Relaxed point defects in PdPS (Pbcn)

Each is one defect in a periodic cell, named by the atoms that it adds and removes. Nearby atoms may have rearranged, and its site needn't be the most stable one. Unless it was free, the lattice is the bulk crystal's, which may come from another functional.

One S vacancy (P32Pd32S31), relaxed in r2SCAN+rVV10:
95
Lattice="0 0 11.4096 0 -11.3726 5.7048 13.3972 0 0" pbc="T T T"
Pd 5.189 -1.443 0.913
P 12.291 -0.764 1.244
P 1.064 -0.762 1.572
Pd 8.203 -1.443 1.946
S 8.731 -4.916 2.59
S 11.357 -2.082 2.592
S 1.992 -3.566 3.117
S 4.659 -0.772 3.121
Pd 1.535 -1.295 3.721
Pd 1.534 -7.086 3.791
Pd 5.185 -4.245 3.763
P 7.782 -7.788 4.105
P 12.301 -4.947 4.107
P 7.79 -2.099 4.105
P 5.604 -7.788 4.46
P 1.085 -4.927 4.454
P 5.611 -2.098 4.46
Pd 11.883 -7.097 4.79
Pd 8.194 -4.248 4.798
Pd 11.959 -1.396 4.781
S 8.725 -6.457 5.446
S 11.365 -3.604 5.438
S 8.738 -0.771 5.446
S 11.361 -9.305 5.45
S 2.045 -2.047 5.935
S 4.648 -10.606 5.974
S 2.023 -7.78 6.043
S 4.659 -4.921 5.968
Pd 1.426 -9.995 6.641
Pd 5.19 -7.129 6.619
Pd 1.496 -4.269 6.609
Pd 5.189 -1.445 6.619
P 12.28 -6.435 6.947
P 12.348 -0.737 6.936
P 7.776 -9.278 6.957
P 7.78 -3.59 6.956
P 5.595 -9.276 7.311
P 1.052 -6.42 7.322
P 5.602 -3.593 7.312
P 1.124 -0.719 7.276
Pd 11.877 -4.287 7.646
Pd 11.913 -9.987 7.656
Pd 8.198 -7.129 7.651
Pd 8.203 -1.443 7.651
S 8.737 -10.6 8.294
S 11.361 -7.774 8.301
S 8.731 -4.915 8.295
S 11.385 -2.06 8.278
S 4.636 -6.474 8.826
S 2.039 -3.634 8.808
S 4.653 -0.78 8.826
Pd 5.194 -9.936 9.47
Pd 1.432 -7.138 9.482
Pd 5.179 -4.253 9.469
Pd 1.521 -1.408 9.453
P 12.437 -10.626 9.807
P 7.784 -7.785 9.809
P 12.314 -4.958 9.795
P 7.784 -2.103 9.808
P 1.195 -10.339 9.978
P 5.603 -7.787 10.166
P 1.101 -4.973 10.15
P 5.606 -2.104 10.163
Pd 8.202 -9.934 10.502
Pd 11.921 -7.107 10.5
Pd 8.194 -4.251 10.503
Pd 11.902 -1.411 10.489
S 11.403 -9.325 11.137
S 11.398 -3.621 11.145
S 8.725 -0.772 11.15
S 8.731 -6.46 11.152
S 4.665 -10.608 11.671
S 2.069 -7.751 11.681
S 4.661 -4.922 11.677
S 2.033 -2.086 11.657
Pd 1.535 -9.949 12.31
Pd 5.196 -7.132 12.328
Pd 1.525 -4.301 12.321
P 7.785 -9.28 12.663
P 12.332 -6.439 12.662
P 7.783 -3.591 12.662
P 5.607 -9.281 13.017
P 1.119 -6.442 13.034
P 5.605 -3.589 13.016
Pd 11.918 -9.971 13.352
Pd 8.2 -7.132 13.358
Pd 11.899 -4.293 13.356
S 8.736 -10.602 14.001
S 11.369 -7.761 13.989
S 4.655 -6.461 14.533
S 2.038 -9.311 14.561
Pd 5.175 -9.936 15.175
P 12.302 -10.629 15.518
P 1.092 -10.639 15.885
Pd 8.192 -9.936 16.208

One S vacancy (P32Pd32S31, charge -2), relaxed in r2SCAN+rVV10:
95
Lattice="0 0 11.4096 0 -11.3726 5.7048 13.3972 0 0" pbc="T T T"
Pd 5.165 -1.448 0.904
P 12.344 -0.752 1.242
P 1.109 -0.686 1.635
Pd 8.198 -1.444 1.943
S 8.721 -4.914 2.586
S 11.37 -2.062 2.579
S 2.013 -3.606 3.148
S 4.643 -0.775 3.117
Pd 1.521 -7.091 3.768
Pd 5.168 -4.245 3.758
Pd 1.505 -1.37 3.766
P 7.777 -7.788 4.103
P 12.307 -4.948 4.099
P 7.777 -2.096 4.102
P 5.6 -7.787 4.452
P 1.088 -4.948 4.469
P 5.597 -2.097 4.453
Pd 11.882 -7.1 4.782
Pd 8.188 -4.245 4.796
Pd 11.97 -1.397 4.777
S 11.371 -9.316 5.44
S 8.72 -6.457 5.44
S 11.367 -3.606 5.429
S 8.73 -0.773 5.438
S 4.641 -10.608 5.965
S 2.06 -7.736 6.001
S 4.65 -4.922 5.964
S 2.022 -2.067 5.988
Pd 1.429 -9.901 6.642
Pd 5.173 -7.134 6.611
Pd 1.468 -4.29 6.63
Pd 5.172 -1.448 6.612
P 12.297 -6.44 6.939
P 12.343 -0.746 6.944
P 7.769 -9.28 6.955
P 7.768 -3.591 6.954
P 5.587 -9.283 7.303
P 1.071 -6.469 7.316
P 5.591 -3.596 7.305
P 1.112 -0.739 7.315
Pd 8.193 -7.131 7.648
Pd 11.892 -4.287 7.64
Pd 8.196 -1.444 7.647
Pd 11.945 -9.981 7.656
S 8.734 -10.599 8.289
S 11.346 -7.764 8.286
S 8.722 -4.914 8.291
S 11.354 -2.061 8.274
S 4.615 -6.479 8.82
S 2.01 -3.619 8.83
S 4.643 -0.78 8.82
Pd 5.181 -9.939 9.462
Pd 1.477 -7.096 9.46
Pd 5.155 -4.254 9.457
Pd 1.538 -1.384 9.48
P 12.499 -10.628 9.807
P 7.769 -7.784 9.805
P 12.33 -4.952 9.799
P 7.77 -2.1 9.804
P 1.269 -10.427 10.056
P 5.587 -7.79 10.157
P 1.115 -4.956 10.176
P 5.591 -2.106 10.156
Pd 8.196 -9.931 10.499
Pd 11.916 -7.099 10.492
Pd 8.186 -4.247 10.501
Pd 11.922 -1.405 10.491
S 11.421 -9.331 11.116
S 8.718 -6.46 11.146
S 11.381 -3.616 11.137
S 8.719 -0.774 11.144
S 2.017 -7.786 11.643
S 4.655 -10.61 11.666
S 4.649 -4.925 11.671
S 2.053 -2.053 11.717
Pd 5.179 -7.134 12.315
Pd 1.493 -4.274 12.332
Pd 1.52 -9.975 12.363
P 12.325 -6.435 12.649
P 7.775 -9.28 12.659
P 7.768 -3.591 12.659
P 5.595 -9.281 13.007
P 1.109 -6.445 13.007
P 5.59 -3.593 13.01
Pd 11.921 -9.969 13.346
Pd 11.892 -4.287 13.349
Pd 8.197 -7.134 13.356
S 8.725 -10.602 13.995
S 11.363 -7.763 13.981
S 4.656 -6.462 14.525
S 2.075 -9.291 14.57
Pd 5.159 -9.932 15.164
P 12.348 -10.628 15.505
P 1.133 -10.617 15.908
Pd 8.19 -9.936 16.205

One S vacancy (P32Pd32S31, charge -1, atomic moments summing to 0.8 μB), relaxed in r2SCAN+rVV10:
95
Lattice="0 0 11.4096 0 -11.3726 5.7048 13.3972 0 0" pbc="T T T"
Pd 5.179 -1.445 0.909
P 12.321 -0.757 1.243
P 1.091 -0.714 1.606
Pd 8.201 -1.443 1.948
S 8.729 -4.916 2.592
S 11.364 -2.073 2.583
S 2.004 -3.586 3.128
S 4.652 -0.774 3.119
Pd 1.515 -1.338 3.744
Pd 1.527 -7.088 3.776
Pd 5.18 -4.246 3.762
P 7.78 -7.79 4.106
P 12.309 -4.947 4.102
P 7.785 -2.098 4.107
P 5.602 -7.788 4.458
P 1.092 -4.937 4.459
P 5.606 -2.098 4.457
Pd 11.88 -7.096 4.785
Pd 8.194 -4.247 4.801
Pd 11.965 -1.403 4.779
S 11.367 -9.31 5.44
S 8.721 -6.458 5.446
S 11.366 -3.609 5.434
S 8.737 -0.773 5.447
S 4.645 -10.608 5.97
S 2.047 -7.751 6.018
S 4.655 -4.922 5.967
S 2.034 -2.054 5.961
Pd 1.43 -9.938 6.638
Pd 5.181 -7.132 6.617
Pd 1.481 -4.275 6.618
Pd 5.182 -1.446 6.616
P 12.291 -6.438 6.942
P 12.34 -0.741 6.939
P 7.773 -9.28 6.958
P 7.776 -3.591 6.959
P 5.591 -9.28 7.308
P 1.065 -6.441 7.313
P 5.597 -3.594 7.309
P 1.113 -0.727 7.294
Pd 11.885 -4.288 7.643
Pd 11.927 -9.982 7.653
Pd 8.197 -7.132 7.652
Pd 8.202 -1.444 7.653
S 8.736 -10.6 8.293
S 11.355 -7.768 8.293
S 8.728 -4.916 8.296
S 11.367 -2.063 8.275
S 4.629 -6.475 8.825
S 2.023 -3.624 8.818
S 4.65 -0.781 8.824
Pd 5.185 -9.937 9.466
Pd 1.452 -7.121 9.465
Pd 5.171 -4.254 9.465
Pd 1.527 -1.393 9.462
P 12.463 -10.631 9.805
P 7.779 -7.787 9.81
P 12.326 -4.956 9.797
P 7.78 -2.102 9.81
P 1.228 -10.388 10.02
P 5.597 -7.789 10.163
P 1.113 -4.967 10.159
P 5.601 -2.105 10.161
Pd 8.2 -9.937 10.501
Pd 11.919 -7.104 10.496
Pd 8.194 -4.249 10.505
Pd 11.915 -1.411 10.488
S 11.408 -9.329 11.124
S 11.392 -3.621 11.141
S 8.725 -6.46 11.152
S 8.726 -0.774 11.151
S 4.661 -10.609 11.669
S 2.042 -7.771 11.656
S 4.659 -4.924 11.675
S 2.036 -2.065 11.686
Pd 1.519 -9.959 12.335
Pd 5.189 -7.134 12.324
Pd 1.507 -4.285 12.321
P 7.782 -9.281 12.662
P 12.332 -6.438 12.655
P 7.779 -3.591 12.664
P 5.603 -9.282 13.013
P 1.119 -6.442 13.015
P 5.601 -3.59 13.014
Pd 11.914 -9.97 13.348
Pd 8.2 -7.133 13.359
Pd 11.897 -4.292 13.352
S 8.734 -10.602 14
S 11.368 -7.762 13.985
S 4.654 -6.462 14.53
S 2.055 -9.299 14.56
Pd 5.168 -9.934 15.171
P 12.327 -10.631 15.508
P 1.114 -10.625 15.895
Pd 8.193 -9.938 16.209

One S vacancy (P32Pd32S31), relaxed in HSE06:
95
Lattice="0 0 11.4096 0 -11.3726 5.7048 13.3972 0 0" pbc="T T T"
Pd 5.195 -1.441 0.894
P 12.294 -0.753 1.265
P 1.063 -0.757 1.553
Pd 8.2 -1.437 1.966
S 8.693 -4.914 2.615
S 11.395 -2.079 2.613
S 1.964 -3.575 3.087
S 4.695 -0.779 3.099
Pd 5.193 -4.254 3.746
Pd 1.527 -1.314 3.7
Pd 1.522 -7.089 3.77
P 7.776 -7.795 4.123
P 12.306 -4.951 4.122
P 7.785 -2.105 4.124
P 5.604 -7.795 4.441
P 1.083 -4.931 4.431
P 5.612 -2.109 4.441
Pd 11.885 -7.097 4.812
Pd 8.192 -4.25 4.818
Pd 11.951 -1.4 4.802
S 11.404 -9.303 5.472
S 8.679 -6.459 5.469
S 11.404 -3.606 5.458
S 8.691 -0.771 5.469
S 4.703 -4.92 5.947
S 2.01 -2.049 5.914
S 4.688 -10.607 5.952
S 1.985 -7.766 6.014
Pd 1.441 -9.999 6.612
Pd 5.188 -7.128 6.599
Pd 1.497 -4.263 6.586
Pd 5.193 -1.443 6.598
P 7.771 -9.27 6.978
P 12.285 -6.426 6.97
P 7.779 -3.582 6.977
P 12.352 -0.728 6.955
P 5.597 -9.272 7.295
P 1.052 -6.405 7.302
P 5.607 -3.586 7.295
P 1.123 -0.719 7.262
Pd 11.92 -9.977 7.674
Pd 8.192 -7.124 7.671
Pd 11.887 -4.278 7.661
Pd 8.198 -1.437 7.671
S 8.693 -10.597 8.319
S 11.4 -7.769 8.326
S 8.691 -4.913 8.319
S 11.422 -2.056 8.299
S 4.674 -6.476 8.805
S 2.007 -3.637 8.783
S 4.695 -0.783 8.804
Pd 1.514 -1.419 9.44
Pd 5.202 -9.947 9.453
Pd 1.442 -7.13 9.461
Pd 5.183 -4.259 9.451
P 12.433 -10.635 9.821
P 7.778 -7.793 9.827
P 12.314 -4.965 9.809
P 7.782 -2.11 9.827
P 1.19 -10.364 9.959
P 5.604 -7.798 10.147
P 1.095 -4.975 10.126
P 5.61 -2.113 10.145
Pd 8.196 -9.937 10.523
Pd 11.918 -7.105 10.522
Pd 8.192 -4.253 10.524
Pd 11.902 -1.411 10.51
S 11.446 -9.324 11.157
S 8.684 -6.461 11.174
S 11.441 -3.621 11.164
S 8.683 -0.772 11.173
S 1.995 -2.087 11.637
S 4.706 -10.608 11.652
S 2.025 -7.75 11.664
S 4.705 -4.919 11.656
Pd 1.54 -9.95 12.292
Pd 5.196 -7.129 12.305
Pd 1.524 -4.299 12.297
P 7.781 -9.271 12.683
P 12.332 -6.431 12.683
P 7.783 -3.583 12.682
P 5.609 -9.273 13
P 1.11 -6.433 13.015
P 5.612 -3.582 13
Pd 11.926 -9.963 13.369
Pd 8.194 -7.125 13.377
Pd 11.904 -4.286 13.371
S 8.695 -10.599 14.026
S 11.406 -7.758 14.015
S 2.001 -9.311 14.542
S 4.692 -6.464 14.508
Pd 5.182 -9.941 15.157
P 12.304 -10.635 15.536
P 1.086 -10.649 15.86
Pd 8.186 -9.939 16.229

One S vacancy (P32Pd32S31, charge -1, atomic moments summing to 0.7 μB), relaxed in HSE06:
95
Lattice="0 0 11.4096 0 -11.3726 5.7048 13.3972 0 0" pbc="T T T"
Pd 5.186 -1.444 0.889
P 12.329 -0.747 1.266
P 1.093 -0.705 1.601
Pd 8.2 -1.438 1.968
S 8.69 -4.914 2.615
S 11.4 -2.071 2.603
S 1.972 -3.594 3.102
S 4.692 -0.779 3.095
Pd 5.187 -4.254 3.74
Pd 1.507 -1.358 3.735
Pd 1.512 -7.091 3.755
P 7.773 -7.796 4.124
P 12.31 -4.952 4.118
P 7.781 -2.105 4.125
P 5.601 -7.796 4.436
P 1.085 -4.94 4.439
P 5.607 -2.109 4.436
Pd 11.886 -7.099 4.805
Pd 8.191 -4.249 4.82
Pd 11.954 -1.403 4.799
S 11.411 -9.312 5.463
S 8.676 -6.46 5.469
S 11.402 -3.611 5.455
S 8.688 -0.772 5.47
S 4.688 -10.609 5.945
S 4.701 -4.921 5.943
S 1.998 -2.056 5.948
S 2.007 -7.736 5.984
Pd 1.447 -9.935 6.609
Pd 5.18 -7.131 6.594
Pd 1.483 -4.27 6.599
Pd 5.186 -1.445 6.594
P 7.768 -9.271 6.98
P 12.296 -6.43 6.961
P 7.774 -3.583 6.979
P 12.344 -0.734 6.959
P 5.593 -9.275 7.288
P 1.064 -6.425 7.29
P 5.601 -3.587 7.291
P 1.11 -0.725 7.285
Pd 11.937 -9.975 7.673
Pd 8.192 -7.126 7.673
Pd 11.892 -4.281 7.659
Pd 8.198 -1.438 7.673
S 8.691 -10.597 8.319
S 11.396 -7.765 8.315
S 8.687 -4.913 8.32
S 11.405 -2.059 8.3
S 4.669 -6.477 8.8
S 1.993 -3.626 8.795
S 4.692 -0.784 8.8
Pd 5.196 -9.947 9.447
Pd 1.461 -7.114 9.441
Pd 5.177 -4.26 9.445
Pd 1.519 -1.403 9.451
P 12.463 -10.64 9.822
P 7.773 -7.794 9.828
P 12.328 -4.963 9.811
P 7.778 -2.109 9.828
P 1.224 -10.415 10.012
P 5.597 -7.799 10.142
P 1.106 -4.967 10.139
P 5.604 -2.114 10.14
Pd 8.194 -9.937 10.524
Pd 11.919 -7.104 10.514
Pd 8.19 -4.252 10.525
Pd 11.918 -1.41 10.511
S 11.448 -9.328 11.143
S 8.678 -6.461 11.174
S 11.434 -3.62 11.161
S 8.681 -0.773 11.174
S 4.704 -10.61 11.647
S 1.994 -7.774 11.637
S 4.703 -4.922 11.651
S 1.993 -2.063 11.674
Pd 1.519 -9.963 12.321
Pd 5.187 -7.131 12.3
Pd 1.507 -4.286 12.303
P 7.778 -9.272 12.683
P 12.332 -6.43 12.673
P 7.779 -3.583 12.684
P 5.604 -9.275 12.994
P 1.109 -6.437 12.995
P 5.607 -3.584 12.995
Pd 11.921 -9.963 13.363
Pd 8.194 -7.126 13.378
Pd 11.903 -4.284 13.368
S 8.692 -10.598 14.025
S 11.404 -7.759 14.008
S 2.019 -9.296 14.539
S 4.693 -6.465 14.503
Pd 5.175 -9.941 15.15
P 12.333 -10.637 15.523
P 1.111 -10.633 15.87
Pd 8.186 -9.938 16.231

One S vacancy (P32Pd32S31, charge -2), relaxed in HSE06:
95
Lattice="0 0 11.4096 0 -11.3726 5.7048 13.3972 0 0" pbc="T T T"
Pd 5.168 -1.447 0.882
P 12.36 -0.738 1.267
P 1.118 -0.66 1.641
Pd 8.194 -1.439 1.965
S 8.683 -4.912 2.61
S 11.409 -2.059 2.597
S 1.984 -3.614 3.122
S 4.681 -0.778 3.089
Pd 1.51 -7.096 3.742
Pd 5.172 -4.252 3.733
Pd 1.494 -1.396 3.762
P 7.769 -7.795 4.122
P 12.314 -4.952 4.115
P 7.772 -2.103 4.122
P 5.596 -7.796 4.43
P 1.087 -4.955 4.447
P 5.597 -2.106 4.429
Pd 11.883 -7.1 4.799
Pd 8.184 -4.248 4.816
Pd 11.963 -1.401 4.798
S 11.415 -9.316 5.461
S 8.672 -6.458 5.466
S 11.402 -3.611 5.451
S 8.683 -0.772 5.465
S 4.682 -10.609 5.939
S 4.694 -4.922 5.937
S 2.029 -7.718 5.958
S 1.982 -2.069 5.98
Pd 1.448 -9.877 6.618
Pd 5.169 -7.133 6.588
Pd 1.469 -4.288 6.61
Pd 5.173 -1.445 6.587
P 7.763 -9.271 6.977
P 12.306 -6.433 6.956
P 7.765 -3.582 6.975
P 12.339 -0.741 6.966
P 5.585 -9.277 7.282
P 1.074 -6.463 7.287
P 5.591 -3.588 7.284
P 1.1 -0.739 7.309
Pd 11.956 -9.971 7.676
Pd 8.187 -7.126 7.67
Pd 11.899 -4.281 7.657
Pd 8.193 -1.438 7.669
S 8.688 -10.596 8.315
S 11.386 -7.758 8.307
S 8.681 -4.912 8.315
S 11.385 -2.062 8.303
S 4.655 -6.478 8.794
S 1.976 -3.616 8.807
S 4.683 -0.783 8.794
Pd 5.183 -9.945 9.441
Pd 1.483 -7.089 9.426
Pd 5.16 -4.259 9.436
Pd 1.527 -1.391 9.466
P 12.505 -10.639 9.826
P 7.762 -7.793 9.825
P 12.343 -4.958 9.815
P 7.766 -2.107 9.825
P 1.271 -10.462 10.061
P 5.585 -7.797 10.135
P 5.592 -2.114 10.134
P 1.12 -4.96 10.158
Pd 8.191 -9.935 10.52
Pd 11.921 -7.101 10.509
Pd 8.183 -4.25 10.52
Pd 11.928 -1.406 10.514
S 11.461 -9.331 11.135
S 8.669 -6.46 11.17
S 11.424 -3.619 11.158
S 8.674 -0.774 11.17
S 4.697 -10.61 11.641
S 1.958 -7.803 11.609
S 4.694 -4.924 11.644
S 2.002 -2.042 11.709
Pd 5.174 -7.134 12.293
Pd 1.493 -4.272 12.312
Pd 1.512 -9.983 12.358
P 7.772 -9.271 12.68
P 12.333 -6.427 12.665
P 7.768 -3.583 12.679
P 5.597 -9.276 12.987
P 1.11 -6.444 12.978
P 5.595 -3.586 12.988
Pd 11.922 -9.964 13.364
Pd 8.191 -7.127 13.375
Pd 11.903 -4.28 13.365
S 8.688 -10.598 14.02
S 11.402 -7.759 14.001
S 4.69 -6.465 14.498
S 2.043 -9.29 14.552
Pd 5.165 -9.938 15.143
P 12.36 -10.635 15.522
P 1.136 -10.623 15.895
Pd 8.184 -9.938 16.228
